Relaxed structures: ZrIn6

In ZrIn6, one In atom in 24 was replaced by Mg or Ag. All runs used one cell of 28 atoms, in which the atoms and the lattice relaxed.

Mg substituting for In in ZrIn6 (Fm-3m), 1 in 24, relaxed in r2SCAN:
{"group": "Cmmm", "cell": {"a": 12.528, "b": 12.592, "c": 8.861}, "sites": [["In", "2a", 0, 0, 0], ["In", "2c", 0, 0.5, 0.5], ["In", "2d", 0, 0, 0.5], ["In", "4e", 0.25, 0.25, 0], ["In", "4f", 0.25, 0.25, 0.5], ["In", "16r", 0.124, 0.3767, 0.2451], ["In", "16r", 0.1254, 0.1258, 0.2523], ["Mg", "2b", 0, 0.5, 0], ["Zr", "4h", 0.2489, 0.5, 0.5], ["Zr", "4i", 0, 0.2435, 0]]}

Mg substituting for In in ZrIn6 (Fm-3m), 1 in 24, relaxed in PBEsol:
{"group": "Cmmm", "cell": {"a": 12.424, "b": 12.496, "c": 8.791}, "sites": [["In", "2a", 0, 0, 0], ["In", "2c", 0, 0.5, 0.5], ["In", "2d", 0, 0, 0.5], ["In", "4e", 0.25, 0.25, 0], ["In", "4f", 0.25, 0.25, 0.5], ["In", "16r", 0.124, 0.3764, 0.2455], ["In", "16r", 0.1255, 0.1256, 0.252], ["Mg", "2b", 0, 0.5, 0], ["Zr", "4h", 0.2489, 0.5, 0.5], ["Zr", "4i", 0, 0.2437, 0]]}

Mg substituting for In in ZrIn6 (Fm-3m), 1 in 24, relaxed in HSE06:
{"group": "Cmmm", "cell": {"a": 12.529, "b": 12.607, "c": 8.863}, "sites": [["In", "2a", 0, 0, 0], ["In", "2c", 0, 0.5, 0.5], ["In", "2d", 0, 0, 0.5], ["In", "4e", 0.25, 0.25, 0], ["In", "4f", 0.25, 0.25, 0.5], ["In", "16r", 0.124, 0.3765, 0.2453], ["In", "16r", 0.1254, 0.1257, 0.2522], ["Mg", "2b", 0, 0.5, 0], ["Zr", "4h", 0.2489, 0.5, 0.5], ["Zr", "4i", 0, 0.2434, 0]]}

Ag substituting for In in ZrIn6 (Fm-3m), 1 in 24, relaxed in r2SCAN:
{"group": "Cmmm", "cell": {"a": 12.492, "b": 12.617, "c": 8.803}, "sites": [["Ag", "2b", 0, 0.5, 0], ["In", "2a", 0, 0, 0], ["In", "2c", 0, 0.5, 0.5], ["In", "2d", 0, 0, 0.5], ["In", "4e", 0.25, 0.25, 0], ["In", "4f", 0.25, 0.25, 0.5], ["In", "16r", 0.1229, 0.3784, 0.2405], ["In", "16r", 0.1258, 0.1259, 0.2521], ["Zr", "4h", 0.2477, 0.5, 0.5], ["Zr", "4i", 0, 0.2429, 0]]}

Ag substituting for In in ZrIn6 (Fm-3m), 1 in 24, relaxed in PBEsol:
{"group": "Cmmm", "cell": {"a": 12.399, "b": 12.504, "c": 8.726}, "sites": [["Ag", "2b", 0, 0.5, 0], ["In", "2a", 0, 0, 0], ["In", "2c", 0, 0.5, 0.5], ["In", "2d", 0, 0, 0.5], ["In", "4e", 0.25, 0.25, 0], ["In", "4f", 0.25, 0.25, 0.5], ["In", "16r", 0.1229, 0.3786, 0.24], ["In", "16r", 0.1258, 0.1259, 0.2519], ["Zr", "4h", 0.248, 0.5, 0.5], ["Zr", "4i", 0, 0.2434, 0]]}

Ag substituting for In in ZrIn6 (Fm-3m), 1 in 24, relaxed in HSE06:
{"group": "Cmmm", "cell": {"a": 12.49, "b": 12.631, "c": 8.812}, "sites": [["Ag", "2b", 0, 0.5, 0], ["In", "2a", 0, 0, 0], ["In", "2c", 0, 0.5, 0.5], ["In", "2d", 0, 0, 0.5], ["In", "4e", 0.25, 0.25, 0], ["In", "4f", 0.25, 0.25, 0.5], ["In", "16r", 0.1229, 0.3781, 0.241], ["In", "16r", 0.1258, 0.1258, 0.252], ["Zr", "4h", 0.2478, 0.5, 0.5], ["Zr", "4i", 0, 0.2425, 0]]}
